Relaxed structures from a DFT study of Sc on Zn's site at the I2 stacking fault on (0001) in ZnO (P63mc)

They can include metastable forms and reference structures, such as a clean host or a free molecule. Learned potentials proposed many of the starting structures, and made any amorphous part.

A guest at one site (O120ScZn119, charge +1), relaxed in r2SCAN:
240
Lattice="9.7068 -5.6042 0 0 11.2085 0 -1.6178 -0.934 26.0828" pbc="T T T"
Zn 0.001 0 -0.001
Zn 3.236 0 -0.002
Zn 1.618 2.802 -0.002
O 4.854 -2.802 1.974
O 8.091 -2.803 1.974
O 0.001 0 1.976
O 3.236 0 1.976
O 6.471 -0.001 1.974
O 1.618 2.802 1.976
O 4.853 2.801 1.974
O 8.089 2.803 1.974
O 0.001 5.604 1.974
O 3.235 5.604 1.974
O 6.472 5.604 1.974
O 1.618 8.408 1.974
Zn 6.472 -3.736 2.594
Zn 1.618 -0.933 2.599
Zn 4.854 -0.934 2.597
Zn 8.09 -0.934 2.594
Zn 0.001 1.868 2.599
Zn 3.236 1.868 2.599
Zn 6.471 1.868 2.594
Zn 1.618 4.67 2.597
Zn 4.854 4.67 2.594
Zn 8.09 4.67 2.597
Zn 0.001 7.473 2.594
Zn 3.236 7.473 2.594
O 6.473 -3.736 4.576
O 1.618 -0.933 4.582
O 4.853 -0.933 4.579
O 8.09 -0.935 4.576
O 0.002 1.868 4.582
O 3.235 1.868 4.582
O 6.471 1.868 4.576
O 1.618 4.669 4.579
O 4.854 4.67 4.576
O 8.091 4.671 4.579
O 0.001 7.473 4.576
O 3.236 7.473 4.576
Zn 4.855 -2.803 5.19
Zn 8.089 -2.802 5.193
Zn 0 0 5.198
Zn 3.237 0 5.198
Zn 6.473 0 5.19
Zn 1.619 2.803 5.198
Zn 4.854 2.803 5.193
Zn 8.089 2.801 5.19
Zn 0 5.606 5.19
Zn 3.237 5.606 5.19
Zn 6.47 5.605 5.19
Zn 1.618 8.406 5.193
O 4.856 -2.805 7.175
O 8.09 -2.802 7.18
O -0.001 -0.001 7.188
O 3.238 -0.001 7.188
O 6.476 0 7.175
O 1.618 2.805 7.188
O 4.853 2.802 7.179
O 8.087 2.799 7.176
O -0.001 5.608 7.175
O 3.237 5.608 7.175
O 6.468 5.604 7.175
O 1.618 8.408 7.18
Zn 6.473 -3.738 7.789
Zn 1.618 -0.936 7.789
Zn 4.863 -0.939 7.78
Zn 8.092 -0.934 7.79
Zn -0.002 1.87 7.789
Zn 3.239 1.87 7.789
Zn 6.47 1.866 7.789
Zn 1.618 4.681 7.781
Zn 4.851 4.671 7.79
Zn 8.081 4.666 7.781
Zn -0.001 7.475 7.79
Zn 3.237 7.475 7.79
O 6.479 -3.742 9.777
O 1.618 -0.927 9.788
O 4.868 -0.942 9.772
O 8.098 -0.937 9.777
O 0.006 1.865 9.788
O 3.231 1.865 9.788
O 6.464 1.863 9.777
O 1.619 4.687 9.772
O 4.845 4.667 9.777
O 8.075 4.662 9.772
O -0.001 7.482 9.777
O 3.238 7.482 9.777
Zn -0.024 -0.014 10.346
Zn 3.261 -0.014 10.346
Zn 1.619 2.832 10.346
Zn 4.864 -2.81 10.392
Zn 8.088 -2.801 10.395
Zn 6.484 -0.004 10.392
Zn 4.855 2.803 10.395
Zn 8.08 2.795 10.392
Zn -0.002 5.617 10.392
Zn 3.239 5.617 10.392
Zn 6.46 5.601 10.392
Zn 1.619 8.405 10.395
O 4.87 -2.806 12.382
O 8.105 -2.81 12.388
O -0.013 -0.008 12.383
O 3.251 -0.008 12.383
O 6.483 -0.011 12.382
O 1.619 2.819 12.383
O 4.839 2.794 12.388
O 8.074 2.798 12.382
O 0.005 5.62 12.382
O 3.232 5.621 12.382
O 6.46 5.593 12.382
O 1.618 8.424 12.388
Zn 8.036 -4.667 13.027
Zn 3.261 -1.915 13.027
Zn 6.483 -1.874 13.026
Sc 1.618 0.934 13.017
Zn 4.908 0.937 13.027
Zn 8.09 0.934 13.025
Zn 6.461 3.73 13.026
Zn -0.028 3.782 13.027
Zn 3.265 3.782 13.027
Zn 4.854 6.539 13.025
Zn 1.619 6.551 13.026
Zn -0.024 9.293 13.027
O 8.097 -4.673 14.999
O 3.236 -1.86 14.999
O 6.477 -1.871 15.002
O 1.619 0.934 15.01
O 4.847 0.931 14.999
O 8.09 0.934 15.001
O 0.007 3.732 14.999
O 3.23 3.732 14.999
O 6.467 3.733 15.002
O 1.619 6.545 15.002
O 4.854 6.539 15.001
O 0.002 9.348 14.999
Zn 6.47 -3.737 15.65
Zn 1.619 -0.972 15.685
Zn 4.863 -0.939 15.652
Zn 8.09 -0.931 15.65
Zn -0.032 1.887 15.685
Zn 3.27 1.888 15.685
Zn 6.475 1.867 15.65
Zn 1.619 4.681 15.652
Zn 4.854 4.673 15.65
Zn 8.081 4.666 15.652
Zn -0.002 7.471 15.65
Zn 3.239 7.471 15.65
O 6.474 -3.738 17.615
O 1.619 -0.932 17.63
O 4.854 -0.934 17.616
O 8.092 -0.935 17.615
O 0.002 1.867 17.63
O 3.235 1.867 17.63
O 6.47 1.867 17.615
O 1.619 4.671 17.616
O 4.852 4.669 17.615
O 8.089 4.67 17.616
O 0 7.475 17.615
O 3.237 7.475 17.615
Zn 8.084 -4.674 18.271
Zn 3.243 -1.87 18.272
Zn 6.474 -1.869 18.262
Zn 1.619 0.934 18.28
Zn 4.86 0.93 18.272
Zn 8.09 0.934 18.261
Zn 0.002 3.743 18.271
Zn 3.235 3.743 18.272
Zn 6.47 3.735 18.262
Zn 1.619 6.541 18.262
Zn 4.854 6.538 18.261
Zn -0.006 9.338 18.271
O 8.09 -4.67 20.235
O 3.237 -1.868 20.235
O 6.472 -1.868 20.229
O 1.619 0.934 20.24
O 4.854 0.934 20.235
O 8.09 0.934 20.228
O 0.001 3.737 20.235
O 3.236 3.737 20.235
O 6.472 3.736 20.229
O 1.619 6.539 20.229
O 4.854 6.539 20.228
O 0.001 9.341 20.235
Zn 6.471 -3.735 20.873
Zn 1.619 -0.936 20.878
Zn 4.856 -0.935 20.875
Zn 8.088 -0.933 20.873
Zn -0.001 1.869 20.878
Zn 3.238 1.869 20.878
Zn 6.474 1.869 20.873
Zn 1.619 4.672 20.875
Zn 4.856 4.671 20.873
Zn 8.088 4.67 20.875
Zn 0.001 7.471 20.873
Zn 3.237 7.471 20.873
O 6.472 -3.736 22.842
O 1.618 -0.934 22.846
O 4.855 -0.934 22.844
O 8.089 -0.934 22.842
O 0 1.868 22.846
O 3.237 1.868 22.846
O 6.472 1.868 22.842
O 1.618 4.671 22.844
O 4.854 4.671 22.842
O 8.089 4.67 22.844
O 0.001 7.472 22.842
O 3.236 7.472 22.842
Zn 8.089 -4.67 23.479
Zn 3.237 -1.869 23.479
Zn 6.473 -1.868 23.478
Zn 1.618 0.934 23.48
Zn 4.855 0.934 23.479
Zn 8.09 0.934 23.478
Zn 0 3.737 23.479
Zn 3.237 3.737 23.479
Zn 6.471 3.736 23.479
Zn 1.618 6.539 23.478
Zn 4.854 6.538 23.478
Zn 0 9.34 23.479
O 8.09 -4.67 25.452
O 3.236 -1.868 25.452
O 6.472 -1.868 25.451
O 1.618 0.934 25.453
O 4.854 0.934 25.452
O 8.09 0.934 25.451
O 0 3.736 25.452
O 3.236 3.736 25.452
O 6.472 3.736 25.452
O 1.618 6.539 25.451
O 4.854 6.538 25.451
O 0 9.341 25.452
Zn 3.236 -3.736 26.079
Zn 6.472 -3.736 26.08
Zn 4.854 -0.934 26.079
Zn 3.236 1.868 26.08
Zn 6.472 1.868 26.08
Zn -1.617 4.67 26.08
Zn 1.618 4.67 26.079
Zn 4.854 4.67 26.08
Zn 0 7.473 26.08

A guest at one site (O120ScZn119, charge +1), relaxed in r2SCAN:
240
Lattice="9.7068 -5.6042 0 0 11.2085 0 -1.6178 -0.934 26.0828" pbc="T T T"
Zn 0 0 0.001
O 4.855 -2.803 1.969
O 8.093 -2.805 1.978
O 0 0 1.985
O 3.231 -0.003 1.978
O 6.471 0 1.969
O 1.613 2.799 1.978
O 4.852 2.801 1.969
O 8.089 2.807 1.978
O 0 5.606 1.969
O 3.235 5.604 1.969
O 6.475 5.601 1.979
O 1.618 8.411 1.978
Zn 6.471 -3.736 2.586
Zn 1.615 -0.933 2.607
Zn 4.854 -0.935 2.584
Zn 8.09 -0.933 2.584
Zn 0 1.865 2.607
Zn 3.236 1.868 2.586
Zn 6.47 1.868 2.584
Zn 1.617 4.671 2.584
Zn 4.853 4.669 2.584
Zn 8.091 4.671 2.607
Zn 0 7.472 2.586
Zn 3.237 7.472 2.584
O 6.47 -3.735 4.572
O 1.612 -0.931 4.601
O 4.854 -0.935 4.569
O 8.09 -0.933 4.569
O 0 1.861 4.601
O 3.237 1.869 4.572
O 6.47 1.868 4.569
O 1.617 4.671 4.569
O 4.853 4.669 4.57
O 8.095 4.673 4.601
O 0 7.471 4.572
O 3.237 7.472 4.569
Zn 4.853 -2.802 5.184
Zn 8.082 -2.796 5.181
Zn 0 0 5.226
Zn 3.245 0.004 5.181
Zn 6.471 0 5.18
Zn 1.626 2.808 5.182
Zn 4.855 2.803 5.184
Zn 8.088 2.792 5.181
Zn 0 5.603 5.184
Zn 3.236 5.604 5.18
Zn 6.462 5.608 5.181
Zn 1.619 8.397 5.181
O 4.854 -2.803 7.17
O 8.08 -2.794 7.174
O 3.248 0.003 7.173
O 6.471 -0.001 7.165
O 1.627 2.811 7.174
O 4.852 2.801 7.17
O 8.086 2.789 7.174
O 0 5.605 7.17
O 3.235 5.604 7.165
O 6.459 5.607 7.174
O 1.621 8.393 7.173
O 0 -0.001 7.254
Zn 1.657 -0.957 7.745
Zn 0 1.912 7.745
Zn 8.05 4.647 7.745
Zn 6.466 -3.734 7.79
Zn 4.865 -0.94 7.786
Zn 8.087 -0.922 7.786
Zn 3.24 1.87 7.79
Zn 6.461 1.86 7.786
Zn 1.619 4.683 7.786
Zn 4.841 4.665 7.786
Zn 0 7.466 7.79
Zn 3.246 7.464 7.786
O 6.488 -3.746 9.776
O 1.644 -0.949 9.772
O 4.868 -0.947 9.769
O 8.093 -0.915 9.769
O 0 1.899 9.772
O 3.219 1.858 9.776
O 6.453 1.862 9.769
O 1.614 4.689 9.769
O 4.839 4.657 9.769
O 8.062 4.655 9.772
O 0 7.491 9.776
O 3.254 7.466 9.769
Zn 4.866 -2.809 10.413
Zn 8.059 -2.753 10.416
Sc 0 0 10.359
Zn 3.293 0.002 10.416
Zn 6.471 0 10.414
Zn 4.842 2.795 10.412
Zn 8.062 2.751 10.416
Zn 1.649 2.851 10.416
Zn 0 5.618 10.413
Zn 3.236 5.604 10.414
Zn 6.414 5.606 10.416
Zn 1.645 8.356 10.416
O 4.859 -2.805 12.388
O 8.094 -2.805 12.385
O 0 0 12.359
O 3.23 -0.004 12.385
O 6.471 0 12.389
O 1.612 2.799 12.385
O 4.847 2.799 12.388
O 8.088 2.808 12.385
O 0 5.611 12.388
O 3.235 5.604 12.389
O 6.476 5.601 12.385
O 1.618 8.412 12.385
Zn 3.245 -1.873 13.039
Zn 6.471 -1.866 13.039
Zn 4.855 0.933 13.039
Zn 8.087 0.932 13.039
Zn 0 3.747 13.038
Zn 3.236 3.739 13.039
Zn 6.462 3.731 13.038
Zn 1.62 6.536 13.039
Zn 4.851 6.537 13.039
Zn 8.063 -4.655 13.059
Zn 1.644 0.949 13.059
Zn 0 9.31 13.059
O 8.092 -4.673 15.01
O 3.236 -1.869 15.007
O 6.474 -1.87 15.008
O 1.613 0.931 15.01
O 4.85 0.932 15.008
O 8.088 0.937 15.008
O 0 3.737 15.007
O 3.232 3.734 15.008
O 6.47 3.735 15.007
O 1.617 6.541 15.008
O 4.856 6.536 15.008
O 0 9.344 15.01
Zn 6.469 -3.735 15.659
Zn 1.623 -0.937 15.661
Zn 4.855 -0.936 15.656
Zn 8.089 -0.932 15.655
Zn 0 1.874 15.661
Zn 3.237 1.869 15.659
Zn 6.468 1.867 15.655
Zn 1.617 4.673 15.655
Zn 4.851 4.668 15.655
Zn 8.083 4.667 15.661
Zn -0.001 7.47 15.659
Zn 3.238 7.471 15.655
O 6.472 -3.737 17.624
O 1.618 -0.934 17.625
O 4.854 -0.935 17.622
O 8.089 -0.934 17.622
O 0 1.868 17.624
O 3.234 1.867 17.624
O 6.47 1.868 17.622
O 1.617 4.671 17.622
O 4.853 4.669 17.622
O 8.089 4.67 17.624
O 0 7.473 17.623
O 3.236 7.472 17.622
Zn 8.089 -4.67 18.267
Zn 3.237 -1.869 18.266
Zn 6.472 -1.868 18.265
Zn 1.617 0.934 18.267
Zn 4.853 0.933 18.265
Zn 8.088 0.934 18.264
Zn 0 3.738 18.266
Zn 3.235 3.737 18.265
Zn 6.47 3.735 18.265
Zn 1.618 6.539 18.265
Zn 4.853 6.537 18.264
Zn 0 9.341 18.267
O 8.089 -4.671 20.236
O 3.236 -1.868 20.235
O 6.472 -1.868 20.235
O 1.618 0.934 20.236
O 4.853 0.934 20.235
O 8.089 0.934 20.234
O 0 3.736 20.235
O 3.236 3.736 20.235
O 6.471 3.736 20.234
O 1.618 6.538 20.235
O 4.854 6.538 20.234
O 0 9.34 20.236
Zn 6.471 -3.736 20.87
Zn 1.618 -0.934 20.871
Zn 4.854 -0.934 20.87
Zn 8.089 -0.934 20.871
Zn 0 1.868 20.871
Zn 3.236 1.868 20.871
Zn 6.471 1.868 20.87
Zn 1.618 4.67 20.87
Zn 4.854 4.67 20.87
Zn 8.089 4.67 20.871
Zn 0 7.472 20.87
Zn 3.236 7.472 20.871
O 6.472 -3.737 22.845
O 1.617 -0.934 22.845
O 4.854 -0.934 22.845
O 8.089 -0.933 22.845
O 0 1.867 22.845
O 3.235 1.868 22.845
O 6.472 1.869 22.845
O 1.618 4.67 22.845
O 4.855 4.67 22.845
O 8.089 4.67 22.845
O 0 7.473 22.845
O 3.237 7.472 22.845
Zn 8.089 -4.671 23.476
Zn 3.235 -1.868 23.473
Zn 6.472 -1.869 23.473
Zn 1.617 0.934 23.475
Zn 4.854 0.934 23.473
Zn 8.089 0.935 23.474
Zn 0 3.735 23.473
Zn 3.237 3.737 23.473
Zn 6.472 3.737 23.476
Zn 1.617 6.539 23.473
Zn 4.855 6.538 23.475
Zn -0.001 9.341 23.475
O 8.089 -4.673 25.454
O 3.234 -1.867 25.452
O 6.471 -1.87 25.451
O 1.616 0.933 25.454
O 4.855 0.935 25.451
O 8.089 0.936 25.453
O 0 3.734 25.452
O 3.238 3.737 25.452
O 6.473 3.737 25.454
O 1.616 6.539 25.451
O 4.855 6.537 25.454
O -0.002 9.342 25.454
Zn 3.236 -3.736 26.07
Zn 6.473 -3.738 26.077
Zn 1.616 -0.935 26.077
Zn 4.854 -0.934 26.07
Zn -0.002 1.867 26.077
Zn 3.236 1.868 26.07
Zn 6.472 1.87 26.077
Zn -1.618 4.67 26.07
Zn 1.618 4.67 26.07
Zn 4.856 4.669 26.077
Zn 0 7.475 26.077

A guest at one site (O120ScZn119, charge +1), relaxed in r2SCAN:
240
Lattice="9.7068 -5.6042 0 0 11.2085 0 -1.6178 -0.934 26.0828" pbc="T T T"
Zn 4.854 -2.803 0.002
Zn 8.089 -2.802 0.002
Zn 0.001 0.001 0.002
Zn 3.235 -0.001 0.002
Zn 6.472 -0.001 0.002
Zn 1.617 2.802 0.002
Zn 4.853 2.802 0.003
Zn 8.09 2.802 0.002
Zn 0 5.605 0.002
Zn 3.235 5.606 0.002
Zn 6.472 5.605 0.002
Zn 1.618 8.407 0.002
O 4.854 -2.802 1.975
O 8.09 -2.801 1.975
O 0.001 0.001 1.975
O 3.236 0 1.975
O 6.472 0 1.975
O 1.618 2.803 1.975
O 4.854 2.803 1.976
O 8.09 2.803 1.975
O 0.001 5.605 1.975
O 3.236 5.605 1.975
O 6.472 5.605 1.975
O 1.619 8.407 1.975
Zn 6.472 -3.735 2.603
Zn 1.619 -0.933 2.604
Zn 4.854 -0.933 2.604
Zn 8.09 -0.934 2.604
Zn 0.001 1.869 2.604
Zn 3.236 1.869 2.603
Zn 6.472 1.869 2.603
Zn 1.619 4.671 2.604
Zn 4.854 4.671 2.603
Zn 8.09 4.671 2.604
Zn 0.001 7.473 2.603
Zn 3.236 7.473 2.604
O 6.473 -3.735 4.58
O 1.62 -0.933 4.581
O 4.855 -0.933 4.581
O 8.091 -0.933 4.581
O 0.002 1.869 4.581
O 3.237 1.869 4.581
O 6.473 1.869 4.581
O 1.62 4.671 4.581
O 4.855 4.671 4.581
O 8.091 4.671 4.581
O 0.002 7.473 4.58
O 3.238 7.474 4.581
Zn 4.856 -2.801 5.202
Zn 8.091 -2.802 5.203
Zn 0.002 0.001 5.203
Zn 3.238 0.001 5.203
Zn 6.473 0.001 5.203
Zn 1.62 2.803 5.203
Zn 4.855 2.803 5.203
Zn 8.091 2.803 5.202
Zn 0.003 5.605 5.202
Zn 3.238 5.605 5.203
Zn 6.473 5.605 5.202
Zn 1.619 8.408 5.202
O 4.857 -2.8 7.184
O 8.092 -2.803 7.184
O 0.001 0 7.185
O 3.238 0.002 7.186
O 6.474 0 7.185
O 1.621 2.803 7.186
O 4.855 2.803 7.185
O 8.091 2.802 7.183
O 0.004 5.606 7.184
O 3.238 5.606 7.185
O 6.472 5.606 7.183
O 1.619 8.408 7.184
Zn 6.473 -3.735 7.801
Zn 1.62 -0.933 7.8
Zn 4.856 -0.933 7.8
Zn 8.093 -0.934 7.797
Zn 0.002 1.869 7.8
Zn 3.238 1.869 7.802
Zn 6.473 1.869 7.799
Zn 1.62 4.671 7.8
Zn 4.855 4.671 7.799
Zn 8.089 4.67 7.797
Zn 0.002 7.473 7.801
Zn 3.238 7.476 7.797
O 6.473 -3.736 9.786
O 1.619 -0.931 9.786
O 4.856 -0.931 9.786
O 8.096 -0.937 9.782
O 0.004 1.867 9.786
O 3.237 1.869 9.79
O 6.471 1.867 9.786
O 1.622 4.67 9.786
O 4.853 4.67 9.786
O 8.085 4.668 9.782
O 0.002 7.473 9.786
O 3.237 7.479 9.782
Zn 4.856 -2.799 10.398
Zn 8.092 -2.804 10.398
Zn -0.006 -0.004 10.388
Zn 3.237 -0.001 10.396
Zn 6.48 -0.004 10.388
Zn 1.618 2.803 10.396
Zn 4.857 2.804 10.395
Zn 8.09 2.801 10.398
Zn 0.004 5.605 10.398
Zn 3.238 5.613 10.388
Zn 6.471 5.605 10.398
Zn 1.619 8.409 10.398
O 4.855 -2.794 12.391
O 8.097 -2.808 12.391
O -0.012 -0.008 12.386
O 3.237 0.006 12.401
O 6.485 -0.008 12.386
O 1.625 2.798 12.401
O 4.849 2.798 12.4
O 8.083 2.796 12.391
O 0.009 5.6 12.391
O 3.237 5.619 12.386
O 6.464 5.6 12.391
O 1.618 8.415 12.391
Zn 8.079 -4.675 13.006
Zn 3.236 -1.87 13.011
Zn 6.481 -1.877 13.006
Zn 1.595 0.919 12.962
Zn 4.878 0.919 12.962
Zn 8.101 0.929 13.006
Zn 0 3.736 13.011
Zn 6.473 3.736 13.011
Zn 3.237 3.763 12.962
Zn 1.617 6.549 13.006
Zn 4.857 6.549 13.006
Zn -0.008 9.332 13.006
O 8.078 -4.683 14.995
O 3.235 -1.852 15.004
O 6.487 -1.873 14.995
O 1.604 0.925 14.997
O 4.866 0.925 14.997
O 8.1 0.921 14.995
O 0.015 3.727 15.004
O 6.456 3.727 15.003
O 3.236 3.751 14.997
O 1.622 6.553 14.995
O 4.849 6.553 14.995
O -0.016 9.335 14.995
Zn 6.471 -3.737 15.636
Zn 1.592 -0.981 15.639
Zn 4.879 -0.981 15.639
Zn 8.1 -0.941 15.638
Zn -0.053 1.868 15.639
Sc 3.236 1.867 15.637
Zn 6.524 1.868 15.639
Zn 1.591 4.715 15.639
Zn 4.88 4.715 15.639
Zn 8.078 4.663 15.638
Zn 0 7.471 15.636
Zn 3.236 7.484 15.638
O 6.47 -3.737 17.608
O 1.619 -0.928 17.606
O 4.85 -0.928 17.606
O 8.089 -0.935 17.609
O 0.007 1.866 17.606
O 3.235 1.867 17.623
O 6.463 1.866 17.606
O 1.622 4.663 17.606
O 4.847 4.664 17.606
O 8.087 4.669 17.609
O -0.001 7.471 17.608
O 3.235 7.472 17.609
Zn 8.084 -4.672 18.255
Zn 3.235 -1.873 18.257
Zn 6.473 -1.872 18.255
Zn 1.583 0.913 18.298
Zn 4.887 0.913 18.298
Zn 8.092 0.932 18.255
Zn -0.004 3.737 18.258
Zn 6.473 3.737 18.258
Zn 3.235 3.774 18.298
Zn 1.616 6.541 18.255
Zn 4.853 6.541 18.255
Zn -0.004 9.337 18.255
O 8.09 -4.67 20.221
O 3.235 -1.867 20.222
O 6.469 -1.868 20.221
O 1.618 0.934 20.241
O 4.851 0.934 20.241
O 8.086 0.934 20.221
O 0 3.735 20.222
O 3.235 3.734 20.241
O 6.469 3.735 20.222
O 1.617 6.535 20.221
O 4.852 6.535 20.221
O 0.001 9.341 20.221
Zn 6.47 -3.737 20.866
Zn 1.617 -0.943 20.879
Zn 4.852 -0.943 20.879
Zn 8.087 -0.934 20.867
Zn -0.008 1.871 20.879
Zn 3.235 1.867 20.89
Zn 6.477 1.871 20.879
Zn 1.61 4.674 20.879
Zn 4.859 4.673 20.879
Zn 8.089 4.67 20.867
Zn -0.001 7.472 20.866
Zn 3.235 7.471 20.867
O 6.47 -3.737 22.833
O 1.617 -0.935 22.842
O 4.853 -0.935 22.842
O 8.089 -0.935 22.834
O -0.001 1.868 22.842
O 3.235 1.868 22.85
O 6.471 1.868 22.842
O 1.616 4.67 22.842
O 4.853 4.67 22.842
O 8.088 4.67 22.834
O -0.001 7.472 22.833
O 3.235 7.472 22.834
Zn 8.086 -4.672 23.479
Zn 3.235 -1.87 23.482
Zn 6.473 -1.87 23.479
Zn 1.615 0.932 23.484
Zn 4.855 0.932 23.485
Zn 8.091 0.932 23.479
Zn -0.002 3.737 23.482
Zn 3.235 3.738 23.484
Zn 6.472 3.737 23.482
Zn 1.617 6.54 23.479
Zn 4.853 6.54 23.479
Zn -0.003 9.339 23.479
O 8.089 -4.67 25.448
O 6.472 -1.868 25.448
O 8.09 0.934 25.448
O 1.618 6.539 25.448
O 4.854 6.539 25.448
O 0 9.34 25.448
O 3.236 -1.868 25.45
O 1.617 0.934 25.452
O 4.854 0.934 25.453
O 0 3.737 25.45
O 3.236 3.737 25.453
O 6.472 3.737 25.45
